Relaxed structures: ZnGa2Po4

In ZnGa2Po4, a fraction x of the Po atoms was replaced by Te. Every composition used one cell of 7 atoms with 4 of these sites, and the atoms and the lattice relaxed.

ZnGa2Po4 (I-42m), relaxed in r2SCAN (VASP):
{"group": "I-42m", "cell": {"a": 6.137, "c": 12.431}, "sites": [["Ga", "4d", 0, 0.5, 0.25], ["Po", "8i", 0.2295, 0.2295, 0.6147], ["Zn", "2a", 0, 0, 0]]}

ZnGa2Po3Te (Cm), relaxed in r2SCAN (VASP):
{"group": "Cm", "cell": {"a": 8.643, "b": 8.58, "c": 7.515, "beta": 124.7}, "sites": [["Ga", "4b", 0.2486, 0.2482, 0.9978], ["Po", "2a", 0.1329, 0.5, 0.7241], ["Po", "4b", 0.1335, 0.2719, 0.2697], ["Te", "2a", 0.106, 0, 0.7383], ["Zn", "2a", 0.2469, 0, 0.5027]]}

ZnGa2Po2Te2 (C2), relaxed in r2SCAN (VASP):
{"group": "C2", "cell": {"a": 13.634, "b": 6.03, "c": 6.048, "beta": 115.64}, "sites": [["Ga", "4c", 0.2496, 0.2487, 0.2524], ["Po", "4c", 0.1123, 0.5213, 0.8865], ["Te", "4c", 0.1199, 0.9837, 0.3585], ["Zn", "2b", 0, 0.2427, 0.5]]}

ZnGa2PoTe3 (Cm), relaxed in r2SCAN (VASP):
{"group": "Cm", "cell": {"a": 8.435, "b": 8.511, "c": 7.384, "beta": 124.21}, "sites": [["Ga", "4b", 0.2502, 0.2509, 0.0022], ["Po", "2a", 0.1374, 0, 0.7244], ["Te", "2a", 0.1062, 0.5, 0.7418], ["Te", "4b", 0.1303, 0.2354, 0.2661], ["Zn", "2a", 0.2454, 0.5, 0.4972]]}

ZnGa2Te4 (I-42m), relaxed in PBEsol (VASP):
{"group": "I-42m", "cell": {"a": 5.886, "c": 11.912}, "sites": [["Ga", "4d", 0, 0.5, 0.25], ["Te", "8i", 0.2286, 0.2286, 0.3859], ["Zn", "2a", 0, 0, 0]]}

ZnGa2Te4 (I-42m), relaxed in r2SCAN (VASP):
{"group": "I-42m", "cell": {"a": 5.941, "c": 12.133}, "sites": [["Ga", "4d", 0, 0.5, 0.25], ["Te", "8i", 0.2338, 0.2338, 0.6174], ["Zn", "2a", 0, 0, 0]]}
